Relaxed point defects in CaTiO3 (Pnma)

Each is one defect in a periodic cell, named by the atoms that it adds and removes. Nearby atoms may have rearranged, and its site needn't be the most stable one. Unless it was free, the lattice is the bulk crystal's, which may come from another functional.

One interstitial H atom (Ca16HO48Ti16, charge +1), loosely relaxed in r2SCAN:
81
Lattice="0 0 10.7247 -5.4507 -7.6239 5.3623 5.4507 -7.6239 5.3623" pbc="T T T"
Ca -0.224 -1.913 2.723
O 1.157 -3.498 3.794
O -1.566 -3.511 4.231
O -0.086 -5.718 4.972
Ti -0.009 -7.63 5.381
Ca -2.496 -5.718 5.397
Ca 2.964 -5.717 5.41
Ti -0.008 -3.806 5.379
O 0.098 -1.906 5.759
O -3.866 -7.268 6.533
O 1.599 -7.326 6.474
O 1.599 -4.107 6.474
O -1.133 -7.32 6.922
O 4.316 -7.324 6.915
O -1.135 -4.116 6.92
O -2.639 -9.558 7.561
O 2.834 -9.525 7.653
Ca 0.353 -5.716 7.884
Ti -2.743 -7.756 8.012
Ti 2.741 -7.623 8.046
Ti 2.719 -11.418 8.076
Ca -0.21 -9.553 8.084
Ca -0.21 -1.885 8.084
O 2.661 -5.718 8.436
O -2.645 -5.72 8.588
H -1.74 -5.719 8.972
O 1.169 -11.124 9.203
O -4.277 -7.929 9.162
O 1.158 -7.914 9.164
O 1.158 -3.523 9.165
O -1.566 -11.142 9.572
O -1.568 -8.053 9.559
O 3.888 -7.919 9.589
O -1.568 -3.385 9.559
O -0.31 -5.719 10.146
O -0.091 -13.343 10.323
Ca 2.479 -9.494 10.624
Ti -0.016 -11.43 10.729
Ca -2.954 -9.566 10.705
Ti -0.052 -7.618 10.683
Ti 5.444 -7.627 10.738
Ti -0.052 -3.818 10.684
Ca 2.974 -5.718 10.752
Ca -2.608 -5.716 10.983
O 0.113 -9.529 11.136
O 0.113 -1.908 11.136
O 1.532 -7.258 11.837
O 1.531 -4.18 11.837
O 1.583 -11.794 11.896
O -3.918 -7.36 11.899
O -1.179 -7.309 12.246
O -1.18 -4.126 12.246
O -1.135 -11.736 12.277
O 4.276 -7.297 12.256
O 2.812 -9.504 12.925
O -2.616 -9.534 13.016
Ca 0.236 -13.341 13.364
Ti -2.71 -11.436 13.409
Ti 2.708 -11.306 13.374
Ca -0.223 -9.523 13.448
Ti -2.731 -7.641 13.438
Ti 2.684 -7.587 13.39
Ca 0.177 -5.717 13.369
Ti 2.685 -3.851 13.389
O -2.819 -5.718 13.777
O 2.613 -5.719 13.824
O 1.174 -11.132 14.525
O 1.156 -7.94 14.52
O -4.281 -7.937 14.564
O 3.885 -7.92 14.936
O -1.56 -11.141 14.95
O -1.567 -7.925 14.957
O -0.047 -13.342 15.678
Ca -2.971 -9.565 15.984
Ti -0.006 -11.432 16.099
Ca 2.497 -9.495 16.066
Ti 5.434 -7.631 16.09
O 0.098 -9.53 16.484
O 1.53 -11.7 17.263
O -1.175 -11.762 17.617
Ca 0.199 -13.34 18.739

One interstitial H atom (Ca16HO48Ti16, charge -1), loosely relaxed in r2SCAN:
81
Lattice="0 0 10.7247 -5.4507 -7.6239 5.3623 5.4507 -7.6239 5.3623" pbc="T T T"
Ca -0.215 -1.895 2.65
O 1.128 -3.487 3.824
O -1.562 -3.494 4.283
O -0.046 -5.733 4.976
Ca 2.792 -5.721 5.323
Ti -0.024 -3.786 5.377
Ti -0.029 -0.055 5.378
Ca -2.429 -5.719 5.494
O 0.149 -1.919 5.863
O -3.739 -7.534 6.386
O 1.613 -7.325 6.508
O 1.605 -4.13 6.511
O 4.343 -7.303 6.911
O -1.118 -4.156 6.948
O -1.113 -7.301 6.952
O -2.611 -9.546 7.659
O 2.866 -9.531 7.663
Ti -2.749 -7.638 8.032
Ti 2.679 -7.636 8.045
Ti -2.718 -11.424 8.094
Ti 2.702 -11.442 8.064
Ca 0.24 -5.723 8.054
Ti 2.676 -3.81 8.051
Ca -0.261 -9.569 8.207
Ca -0.26 -1.874 8.204
O -2.952 -5.731 8.35
O 2.708 -5.727 8.494
O 1.151 -11.214 9.139
O 1.161 -7.923 9.136
O 1.157 -3.529 9.143
O -4.328 -7.937 9.158
O -1.641 -11.128 9.612
O -1.61 -7.877 9.593
O 3.909 -7.94 9.615
O -1.611 -3.578 9.593
O -0.5 -13.35 9.823
O -0.092 -5.733 10.346
Ca -2.913 -9.52 10.71
Ca 2.438 -9.531 10.7
Ca -2.487 -5.72 10.691
Ti 0.022 -14.977 10.762
Ti 0.015 -11.713 10.755
Ti -0.007 -7.665 10.773
Ca 2.917 -5.721 10.841
Ti -0.016 -3.782 10.774
O 0.039 -9.559 11.029
O 0.046 -1.901 11.033
H 0.587 -13.349 11.533
O 1.701 -11.539 11.75
O 1.58 -7.393 11.825
O -3.798 -7.341 11.839
O 1.573 -4.066 11.829
O -1.117 -11.772 12.267
O -1.108 -7.365 12.307
O 4.308 -7.367 12.307
O -1.116 -4.095 12.304
O -2.588 -9.543 13.028
O 2.842 -9.537 13.025
Ti 2.702 -11.427 13.387
Ca -0.216 -9.557 13.375
Ti -2.749 -7.624 13.426
Ca 0.182 -5.719 13.37
Ti 2.732 -7.64 13.466
Ca 0.04 -13.34 13.582
O 2.51 -5.731 13.734
O -2.727 -5.726 13.845
O 1.12 -11.146 14.52
O 1.13 -7.976 14.548
O -4.297 -7.863 14.505
O -1.541 -11.144 14.975
O -1.558 -7.96 15.007
O 3.816 -7.948 14.977
O -0.084 -13.355 15.842
Ti -0.025 -11.379 16.109
Ca 2.534 -9.55 16.07
Ca -3.006 -9.542 16.061
Ti -0.024 -7.654 16.1
O 0.148 -9.539 16.592
O 1.646 -11.74 17.204
O -1.147 -11.72 17.666
Ca 0.309 -13.35 18.49

One interstitial Zn atom (Ca16O48Ti16Zn, charge +2), loosely relaxed in r2SCAN:
81
Lattice="0 0 10.7247 -5.4507 -7.6239 5.3623 5.4507 -7.6239 5.3623" pbc="T T T"
Ti -2.718 -3.808 2.709
Ca -0.263 -1.883 2.747
O 1.123 -3.526 3.749
O -1.61 -3.391 4.37
O -0.055 -5.755 4.85
Ca 3.003 -5.765 5.341
Ti 0.242 -4.014 5.292
Ti -5.416 -7.58 5.392
Ca -2.476 -5.689 5.455
O 0.29 -1.891 5.868
Zn -1.478 -2.463 6.11
O -3.894 -7.271 6.51
O 1.605 -7.291 6.466
O 1.641 -4.206 6.458
O -1.147 -7.313 6.887
O 4.293 -7.317 6.93
O -1.113 -4.206 6.914
O -2.641 -9.521 7.626
O 2.748 -9.478 7.757
Ti 2.728 -7.544 7.997
Ca -0.285 -9.503 8.078
Ti -2.767 -7.648 8.06
Ca 0.228 -5.724 8.052
Ti -2.736 -3.856 8.133
Ca -0.068 -1.82 8.291
O -2.85 -5.689 8.448
O 2.656 -5.699 8.502
O 1.014 -7.784 9.089
O 1.073 -11.134 9.152
O -4.321 -7.914 9.161
O 1.158 -3.534 9.184
O -1.644 -11.188 9.583
O -1.647 -7.861 9.591
O -1.587 -3.441 9.578
O 3.854 -7.926 9.663
O -0.132 -13.332 10.319
Ca 2.039 -9.334 10.262
O -0.209 -5.662 10.357
Ca -2.852 -9.515 10.731
Ti -0.088 -7.531 10.72
Ti 0.001 -11.456 10.751
Ca -2.563 -5.689 10.776
Ca 2.977 -5.741 10.809
Ti 0.033 -3.779 10.752
O -0.082 -9.503 11.05
O 0.103 -1.872 11.104
O 1.516 -7.333 11.802
O 1.564 -4.116 11.828
O 1.527 -11.716 11.854
O -3.869 -7.265 11.902
O -1.156 -11.718 12.301
O -1.182 -7.287 12.281
O 4.325 -7.31 12.278
O -1.152 -4.014 12.336
O 2.823 -9.533 12.818
O -2.668 -9.519 13.054
Ca 0.243 -5.716 13.271
Ca 0.204 -13.332 13.374
Ca -0.194 -9.513 13.399
Ti -2.708 -7.594 13.419
Ti 2.717 -7.635 13.4
Ti -2.672 -11.432 13.454
O 2.613 -5.739 13.743
O -2.784 -5.669 13.863
O 1.167 -11.091 14.542
O 1.205 -7.991 14.522
O -4.245 -7.845 14.599
O -1.529 -7.944 14.947
O 3.892 -7.93 14.925
O -1.545 -11.123 14.97
O -0.041 -13.32 15.694
Ca -2.916 -9.518 16.041
Ti 0.016 -15.217 16.112
Ti 0.033 -11.433 16.101
Ca 2.539 -9.497 16.107
Ti -0.012 -7.683 16.098
O 0.122 -9.527 16.523
O 1.596 -11.706 17.243
O -1.144 -11.726 17.633
Ca 0.24 -13.317 18.74
Ti -2.678 -11.449 18.758

One interstitial B atom (BCa16O48Ti16, charge +3), loosely relaxed in r2SCAN:
81
Lattice="0 0 10.7247 -5.4507 -7.6239 5.3623 5.4507 -7.6239 5.3623" pbc="T T T"
Ca -0.209 -1.905 2.792
O 1.169 -3.504 3.807
O -1.546 -3.578 4.236
O 0.104 -5.717 4.981
Ca -2.109 -5.718 5.314
Ca 2.874 -5.718 5.405
Ti 0.064 -3.789 5.364
Ti 0.003 -0.01 5.402
O 0.096 -1.909 5.727
O -3.987 -6.919 6.369
O 1.585 -7.364 6.514
O 1.584 -4.072 6.516
O -1.162 -7.309 6.902
O 4.297 -7.344 6.897
O -1.161 -4.127 6.901
O -2.736 -9.468 7.571
O 2.842 -9.535 7.71
Ca -0.229 -9.481 8.019
Ti 2.736 -7.633 8.045
Ca 0.249 -5.718 7.983
Ca -0.228 -1.954 8.02
Ti 2.719 -11.441 8.073
Ti -2.677 -7.588 8.128
Ti -2.677 -3.849 8.128
O 2.678 -5.718 8.427
O -2.8 -5.719 8.506
O 1.113 -11.08 9.207
O -4.319 -7.854 9.153
O 1.145 -7.916 9.194
O 1.143 -3.521 9.197
O -1.61 -11.033 9.597
O -1.581 -7.966 9.583
O 3.898 -7.865 9.604
O -1.58 -3.47 9.582
O -0.134 -5.718 10.289
O -0.053 -13.342 10.353
Ca 2.55 -9.512 10.61
Ti -0.138 -11.208 10.662
Ca -2.982 -9.473 10.746
Ti 0.02 -7.568 10.737
Ti 0.021 -3.869 10.733
Ti -0.141 -0.227 10.666
Ca -2.534 -5.717 10.841
Ca 2.952 -5.715 10.759
O 0.157 -9.501 11.218
O 0.155 -1.936 11.218
B 0.958 -13.342 11.275
O 1.464 -12.14 11.73
O -3.874 -7.366 11.877
O 1.566 -7.275 11.851
O 1.562 -4.16 11.852
O -1.154 -11.716 12.259
O 4.301 -7.415 12.319
O -1.17 -7.303 12.259
O -1.174 -4.131 12.261
O 2.716 -9.593 12.935
O -2.607 -9.523 13.073
Ti -2.708 -11.428 13.405
Ti 2.693 -7.656 13.361
Ti -2.737 -7.621 13.438
Ca 0.243 -5.715 13.376
Ti 2.691 -3.779 13.36
Ca -0.207 -9.531 13.514
Ca -0.029 -13.342 13.648
O -2.889 -5.718 13.836
O 2.691 -5.718 13.793
O 1.132 -11.207 14.516
O 1.166 -7.929 14.531
O -4.334 -7.98 14.57
O -1.552 -11.194 14.966
O 3.841 -8.027 14.96
O -1.546 -7.857 14.961
O -0.106 -13.341 15.88
Ca -2.899 -9.548 15.97
Ti 0.003 -11.424 16.125
Ca 2.469 -9.587 16.106
Ti 0.064 -7.644 16.088
O 0.096 -9.525 16.451
O 1.575 -11.693 17.241
O -1.151 -11.644 17.68
Ca 0.178 -13.342 18.683

One interstitial Ag atom (AgCa16O48Ti16, charge +1), loosely relaxed in r2SCAN:
81
Lattice="0 0 10.7247 -5.4507 -7.6239 5.3623 5.4507 -7.6239 5.3623" pbc="T T T"
Ca -0.212 -1.915 2.714
O 1.1 -3.569 3.762
O -1.605 -3.49 4.244
O -0.13 -5.712 4.962
Ti 0.076 -3.87 5.303
Ca -2.483 -5.699 5.421
Ca 2.944 -5.713 5.37
O 0.336 -1.91 5.717
O -3.893 -7.303 6.473
O 1.596 -7.306 6.459
O 1.568 -4.152 6.508
O 4.308 -7.353 6.916
O -1.169 -7.342 6.919
O -1.168 -4.185 6.935
O -2.682 -9.537 7.654
O 2.756 -9.54 7.682
Ca -0.307 -9.537 8.032
Ti -2.701 -7.618 8.031
Ti 2.784 -7.578 7.981
Ca 0.262 -5.741 7.985
Ti -2.688 -3.854 8.077
Ca 0.303 -1.927 8.133
O -2.865 -5.717 8.428
O 2.677 -5.736 8.455
O 1.032 -11.238 9.064
O -4.357 -7.871 9.119
O 1.035 -7.843 9.068
O 1.193 -3.631 9.209
O -1.649 -11.196 9.59
O 3.837 -7.965 9.608
O -1.654 -7.878 9.59
O -1.587 -3.519 9.575
Ca 2.107 -9.55 10.038
O -0.167 -13.358 10.315
O -0.167 -5.718 10.308
Ti 0.016 -11.494 10.692
Ca -2.825 -9.539 10.705
Ti -5.362 -7.568 10.67
Ti 0.013 -7.589 10.694
Ca -2.505 -5.738 10.725
Ti 0.054 -3.839 10.714
Ca 2.963 -5.752 10.781
O -0.001 -9.537 11.006
O 0.111 -1.914 11.067
O 1.533 -11.733 11.804
Ag 3.78 -9.515 11.793
O 1.528 -7.337 11.808
O 1.556 -4.152 11.843
O -3.886 -7.29 11.859
O -1.155 -11.721 12.279
O -1.16 -7.354 12.28
O 4.272 -7.243 12.297
O -1.146 -4.103 12.273
O -2.753 -9.537 13.062
O 2.366 -9.537 13.27
Ti -2.672 -3.876 13.332
Ca 0.242 -13.336 13.351
Ti -2.631 -11.477 13.413
Ca -0.056 -9.543 13.369
Ti -2.632 -7.602 13.422
Ti 2.76 -7.591 13.447
Ca 0.234 -5.737 13.357
O -2.776 -5.717 13.821
O 2.576 -5.731 13.802
O 1.089 -11.271 14.543
O 1.074 -7.799 14.536
O -4.274 -7.822 14.557
O 3.852 -7.926 14.946
O -1.571 -11.132 14.962
O -1.582 -7.937 14.966
O -0.136 -13.358 15.676
Ca 2.537 -9.54 16.024
Ti 0.026 -11.44 16.058
Ca -2.885 -9.543 16.074
Ti -5.398 -7.625 16.073
Ti 0.034 -7.633 16.066
O 0.12 -9.537 16.477
O 1.595 -11.774 17.184
O -1.171 -11.731 17.642
Ca 0.26 -13.337 18.714
Ti -2.704 -11.461 18.76

One interstitial Ag atom (AgCa16O48Ti16, charge +3), loosely relaxed in r2SCAN:
81
Lattice="0 0 10.7247 -5.4507 -7.6239 5.3623 5.4507 -7.6239 5.3623" pbc="T T T"
Ca -0.235 -1.91 2.724
O 1.1 -3.631 3.681
O -1.61 -3.488 4.239
O -0.132 -5.741 4.933
Ti 0.142 -3.934 5.223
Ti 0.007 -7.651 5.406
Ti -5.387 -7.57 5.448
Ca -2.518 -5.674 5.382
Ca 2.948 -5.728 5.424
O 0.341 -1.912 5.511
O -3.877 -7.253 6.491
O 1.571 -7.33 6.462
O 1.541 -4.153 6.463
Ag -1.289 -1.911 6.559
O -1.183 -3.923 6.844
O 4.304 -7.385 6.918
O -1.159 -7.298 6.904
O -2.651 -9.535 7.638
O 2.741 -9.534 7.705
Ti -2.681 -7.634 8.043
Ti 2.745 -7.615 8.047
Ca 0.234 -5.7 8.023
Ca -0.253 -9.536 8.107
O -2.782 -5.68 8.421
O 2.683 -5.745 8.404
Ca 0.196 -1.907 8.63
O -4.348 -7.813 9.048
O 1.075 -11.214 9.126
O 1.073 -7.855 9.125
O 1.194 -3.741 9.225
O -1.568 -3.444 9.547
O -1.647 -11.176 9.573
O 3.841 -7.956 9.604
O -1.648 -7.894 9.576
O -0.207 -13.351 10.332
Ca 2.158 -9.534 10.294
O -0.21 -5.718 10.332
Ti -5.312 -7.513 10.589
Ti -0.002 -11.491 10.729
Ti -0.003 -7.581 10.732
Ca 2.933 -5.773 10.744
Ca -2.735 -9.537 10.818
Ca -2.505 -5.72 10.788
Ti 0.063 -3.877 10.804
O -0.039 -9.534 11.026
O 0.214 -1.908 11.026
O 1.492 -11.761 11.841
O -3.908 -7.296 11.83
O 1.494 -7.307 11.838
O 1.573 -4.189 11.85
O 4.269 -7.522 12.211
O -1.206 -11.678 12.259
O -1.203 -7.391 12.261
O -1.148 -4.055 12.277
O 2.507 -9.534 12.93
O -2.828 -9.535 13.141
Ca 0.198 -13.309 13.33
Ca 0.198 -5.757 13.326
Ti -2.688 -11.468 13.449
Ca -0.195 -9.537 13.4
Ti -2.69 -7.604 13.449
Ti -2.702 -3.832 13.411
Ti 2.68 -11.477 13.53
Ti 2.678 -7.593 13.531
O 2.666 -5.765 13.783
O -2.765 -5.699 13.766
O 1.136 -11.132 14.544
O 1.136 -7.944 14.545
O -4.257 -7.699 14.588
O -1.551 -11.145 14.938
O 3.88 -7.996 14.914
O -1.553 -7.927 14.941
O -0.13 -13.329 15.662
Ti 0.011 -11.42 16.133
Ca -2.806 -9.538 16.085
Ca 2.523 -9.535 16.113
O 0.045 -9.535 16.518
O 1.569 -11.739 17.187
O -1.161 -11.773 17.626
Ca 0.235 -13.368 18.749
Ti -2.681 -11.439 18.767

One interstitial Ag atom (AgCa16O48Ti16, charge +2, atomic moments summing to 0.9 μB), loosely relaxed in r2SCAN:
81
Lattice="0 0 10.7247 -5.4507 -7.6239 5.3623 5.4507 -7.6239 5.3623" pbc="T T T"
Ti -2.691 -3.834 2.699
Ca -0.211 -1.912 2.766
O 1.074 -3.696 3.657
O -1.628 -3.49 4.267
O -0.119 -5.746 4.936
Ti 0.143 -3.923 5.258
Ti -5.391 -7.572 5.441
Ti 0.027 -7.643 5.393
Ca -2.483 -5.671 5.403
Ca 2.935 -5.737 5.408
O 0.396 -1.911 5.398
O -3.873 -7.254 6.467
O 1.575 -7.329 6.479
O 1.558 -4.146 6.463
Ag -1.287 -1.913 6.516
O 4.305 -7.373 6.922
O -1.164 -7.324 6.909
O -1.167 -4.063 6.873
O -2.694 -9.535 7.661
O 2.763 -9.534 7.704
Ca 0.232 -5.707 8.011
Ca -0.282 -9.534 8.1
Ti -2.702 -7.616 8.051
Ti 2.757 -7.614 8.059
Ti -2.729 -3.835 8.128
O -2.798 -5.676 8.417
O 2.671 -5.744 8.426
Ca 0.156 -1.909 8.596
O -4.377 -7.75 9.019
O 1.061 -11.202 9.118
O 1.059 -7.866 9.118
O 1.182 -3.727 9.216
O -1.664 -11.183 9.582
O 3.821 -7.955 9.63
O -1.665 -7.885 9.584
O -1.572 -3.439 9.551
O -0.214 -13.35 10.317
Ca 2.124 -9.536 10.305
O -0.215 -5.716 10.317
Ti -5.309 -7.525 10.618
Ti -0.012 -11.496 10.727
Ti -0.013 -7.574 10.729
Ca -2.721 -9.536 10.835
Ca 2.969 -5.776 10.768
Ca -2.517 -5.71 10.771
Ti 0.059 -3.876 10.801
O -0.065 -9.532 11.028
O 0.202 -1.909 11.028
O 1.493 -11.761 11.821
O -3.894 -7.302 11.826
O 1.493 -7.306 11.82
O 1.578 -4.189 11.828
O 4.283 -7.386 12.235
O -1.204 -11.687 12.267
O -1.204 -7.379 12.268
O -1.145 -4.068 12.284
O 2.454 -9.535 12.955
O -2.821 -9.534 13.144
Ca 0.219 -13.301 13.346
Ca 0.219 -5.768 13.345
Ca -0.117 -9.537 13.395
Ti -2.682 -11.465 13.461
Ti -2.683 -7.607 13.46
Ti 2.721 -7.614 13.489
O 2.651 -5.77 13.78
O -2.778 -5.7 13.787
O 1.141 -11.158 14.553
O 1.139 -7.913 14.552
O -4.271 -7.714 14.576
O -1.554 -11.137 14.942
O 3.876 -8.003 14.914
O -1.557 -7.932 14.945
O -0.117 -13.324 15.663
Ti 0.029 -11.428 16.119
Ca -2.812 -9.538 16.096
Ca 2.521 -9.535 16.1
O 0.06 -9.535 16.515
O 1.575 -11.739 17.204
O -1.164 -11.745 17.632
Ca 0.233 -13.364 18.735
Ti -2.701 -11.458 18.776

One interstitial Ni atom (Ca16NiO48Ti16, charge +2), loosely relaxed in r2SCAN:
81
Lattice="0 0 10.7247 -5.4507 -7.6239 5.3623 5.4507 -7.6239 5.3623" pbc="T T T"
Ca -0.183 -1.847 2.7
O 1.183 -3.501 3.813
O -1.462 -3.364 4.136
O -0.122 -5.728 4.934
Ca -2.522 -6.216 5.343
Ti 0.09 -3.836 5.317
Ca 2.97 -5.695 5.444
O 0.097 -1.895 5.794
O 1.567 -7.276 6.486
O 1.51 -4.123 6.52
O -3.94 -7.424 6.588
O -1.402 -4.13 6.664
O -1.148 -7.361 6.922
O 4.268 -7.271 6.877
O 2.802 -9.49 7.619
O -2.581 -9.553 7.664
Ti 2.728 -7.622 8.012
Ca 0.177 -5.712 7.975
Ca -0.141 -9.516 8.131
Ti -2.686 -7.606 8.099
Ti 2.721 -3.822 8.096
Ca -0.219 -1.832 8.107
O 2.598 -5.676 8.443
O -2.782 -5.744 8.484
O -4.244 -7.957 9.225
O 1.181 -7.871 9.193
O 1.154 -3.452 9.17
O 1.394 -11.11 9.417
O 3.968 -7.802 9.507
O -1.542 -3.519 9.531
O -1.502 -11.101 9.594
O -1.543 -7.947 9.62
O -0.085 -13.328 10.308
O -0.115 -5.694 10.3
Ti -0.012 -15.21 10.739
Ni 2.723 -11.421 10.725
Ca -2.941 -9.528 10.67
Ti -5.394 -7.634 10.73
Ti -0.017 -7.583 10.748
Ti 0.041 -3.8 10.708
Ti -0.065 -11.393 10.785
Ca 2.586 -9.004 10.783
Ca -2.511 -5.712 10.791
Ca 2.995 -5.679 10.756
O 0.042 -1.905 11.098
O 0.15 -9.501 11.169
O 1.602 -4.092 11.843
O -3.87 -7.314 11.889
O 1.569 -7.228 11.88
O 1.47 -11.859 11.965
O 4.26 -7.363 12.243
O -1.171 -11.727 12.293
O -1.135 -7.294 12.284
O -1.14 -4.096 12.251
O -2.619 -9.523 12.976
O 2.775 -9.531 13.033
Ti -2.661 -3.834 13.338
Ca 0.213 -13.383 13.403
Ti -2.688 -7.663 13.376
Ca 0.236 -5.698 13.354
Ti 2.693 -11.393 13.485
Ca -0.204 -9.531 13.471
Ti 2.73 -7.555 13.469
O -2.75 -5.701 13.808
O 2.639 -5.702 13.859
O 1.16 -7.938 14.547
O 1.162 -11.137 14.576
O -4.242 -7.866 14.584
O -1.545 -8.001 14.95
O 3.894 -7.914 14.94
O -1.577 -11.137 14.989
O -0.03 -13.322 15.731
Ca 2.554 -9.522 16.04
Ti 0.001 -11.429 16.12
Ca -2.965 -9.546 16.076
Ti 0.062 -7.648 16.085
O 0.145 -9.536 16.529
O 1.57 -11.72 17.287
O -1.125 -11.775 17.669
Ca 0.261 -13.396 18.728
Ti -2.681 -11.401 18.739

One interstitial Ni atom (Ca16NiO48Ti16, charge +4), loosely relaxed in r2SCAN:
81
Lattice="0 0 10.7247 -5.4507 -7.6239 5.3623 5.4507 -7.6239 5.3623" pbc="T T T"
Ti 2.656 -3.816 2.685
Ca -0.128 -1.882 2.731
O 1.158 -3.512 3.83
O -1.535 -3.571 4.217
O 0.043 -5.728 5.008
Ca -2.261 -5.727 5.268
Ti 0.012 -7.625 5.385
Ca 2.974 -5.728 5.415
Ti 0.013 -3.83 5.385
Ti -0.009 -0.08 5.488
O 0.057 -1.952 5.792
O -3.75 -7.24 6.2
O 1.668 -7.381 6.482
O 1.666 -4.078 6.482
O -1.148 -7.291 6.93
O 4.75 -7.092 6.877
O -1.151 -4.164 6.933
O 3.021 -9.48 7.634
O -2.807 -9.436 7.624
Ti -2.835 -7.615 8.042
Ca 0.246 -5.725 7.967
Ti 2.734 -11.416 8.053
Ca -0.362 -9.435 8.057
Ti 2.615 -7.68 8.097
O -3.574 -5.727 8.113
Ti 2.616 -3.771 8.092
Ca -0.361 -2.021 8.06
O 2.659 -5.727 8.396
O 1.145 -11.015 9.073
O 1.169 -7.98 9.147
O 1.17 -3.48 9.148
O -4.313 -7.91 9.25
O -1.627 -7.731 9.538
O -1.626 -3.725 9.539
O -1.621 -11.071 9.619
O 3.923 -7.777 9.612
O -0.045 -13.351 10.221
O 0.064 -5.727 10.29
Ti -0.029 -11.252 10.541
Ti -0.026 -0.202 10.539
Ca -2.974 -9.475 10.7
Ca 2.575 -9.504 10.656
Ti -0.053 -7.563 10.763
Ca -2.656 -5.728 10.802
Ca 2.826 -5.725 10.842
Ti -0.055 -3.89 10.764
O 0.073 -9.498 11.097
O 0.069 -1.957 11.097
O 1.699 -11.839 11.565
Ni 0.674 -13.352 11.926
O -3.82 -7.467 11.867
O 1.558 -7.366 11.861
O 1.555 -4.087 11.861
O -0.7 -11.987 12.24
O -1.145 -7.281 12.234
O -1.147 -4.173 12.234
O 4.279 -7.52 12.378
O -2.428 -9.599 12.996
O 2.643 -9.643 12.99
Ti 2.619 -11.467 13.403
Ti -2.716 -7.657 13.416
Ti 2.655 -7.642 13.41
Ca 0.192 -5.726 13.419
Ca -0.129 -9.571 13.455
O -2.844 -5.727 13.735
O 2.653 -5.727 13.766
Ca -0.46 -13.354 14.085
O -4.302 -8.067 14.435
O 1.138 -11.166 14.615
O 1.158 -7.94 14.552
O -1.536 -7.886 14.943
O -1.53 -11.303 14.972
O 3.829 -8.004 14.984
Ca -2.878 -9.576 16.017
Ca 2.476 -9.6 16.063
O -0.048 -13.349 16.191
Ti -0.007 -11.374 16.206
O 0.056 -9.502 16.515
O 1.63 -11.611 17.23
O -1.176 -11.559 17.736
Ca 0.201 -13.35 18.617

One interstitial Ni atom (Ca16NiO48Ti16), loosely relaxed in r2SCAN:
81
Lattice="0 0 10.7247 -5.4507 -7.6239 5.3623 5.4507 -7.6239 5.3623" pbc="T T T"
Ti 2.687 -3.767 2.688
Ca -0.226 -1.901 2.712
O 1.148 -3.485 3.805
O -1.548 -3.562 4.271
O 0.109 -5.73 4.97
Ca 2.763 -5.722 5.344
Ti 0.023 -7.667 5.396
Ca -2.148 -5.727 5.378
Ti 0.026 -3.779 5.4
O 0.149 -1.918 5.815
O -3.793 -7.367 6.42
O 1.617 -7.364 6.521
O 1.615 -4.092 6.522
O -1.082 -7.311 6.933
O -1.085 -4.146 6.929
O 4.317 -7.39 6.953
O -2.662 -9.514 7.582
O 2.846 -9.557 7.702
Ca 0.261 -5.724 8.037
Ti 2.701 -11.456 8.062
Ca -0.282 -9.487 8.114
Ti -2.78 -7.605 8.052
Ti 2.725 -7.648 8.051
Ca -0.284 -1.962 8.112
O -2.878 -5.73 8.432
O 2.724 -5.728 8.484
O 1.105 -11.131 9.137
O -4.32 -7.919 9.175
O 1.152 -7.919 9.173
O 1.153 -3.534 9.175
O -1.656 -11.016 9.586
O -1.594 -7.909 9.587
O 3.897 -7.935 9.642
O -1.594 -3.549 9.588
O -0.488 -13.353 10.088
O -0.108 -5.729 10.321
Ca 2.447 -9.574 10.646
Ti -0.109 -11.403 10.669
Ca -2.942 -9.464 10.734
Ti -0.015 -7.627 10.74
Ca -2.504 -5.721 10.75
Ti -0.018 -3.829 10.739
Ti 5.416 -7.656 10.78
Ca 2.921 -5.725 10.83
O 0.064 -9.51 11.12
O 0.069 -1.947 11.12
Ni 0.915 -13.353 11.218
O 1.658 -11.718 11.786
O 1.565 -7.337 11.849
O -3.836 -7.335 11.856
O 1.561 -4.123 11.854
O -1.138 -11.691 12.312
O 4.318 -7.393 12.325
O -1.15 -7.322 12.289
O -1.153 -4.132 12.291
O 2.786 -9.575 12.945
O -2.601 -9.524 13.065
Ti 2.672 -11.452 13.413
Ti -2.728 -11.425 13.413
Ca -0.222 -9.548 13.438
Ti 2.685 -7.664 13.418
Ti -2.749 -7.615 13.425
Ca 0.229 -5.722 13.356
Ca -0.061 -13.346 13.603
O 2.613 -5.735 13.758
O -2.821 -5.727 13.858
O 1.125 -11.167 14.536
O -4.344 -7.951 14.497
O 1.15 -7.98 14.536
O 3.796 -8.069 14.946
O -1.555 -11.147 15.002
O -1.546 -7.896 14.995
O -0.108 -13.355 15.842
Ca -3.001 -9.497 16.008
Ti 5.341 -7.679 16.033
Ti -0.033 -11.416 16.148
Ca 2.509 -9.612 16.095
O 0.147 -9.54 16.543
O 1.608 -11.747 17.221
O -1.139 -11.698 17.683
Ca 0.236 -13.351 18.643
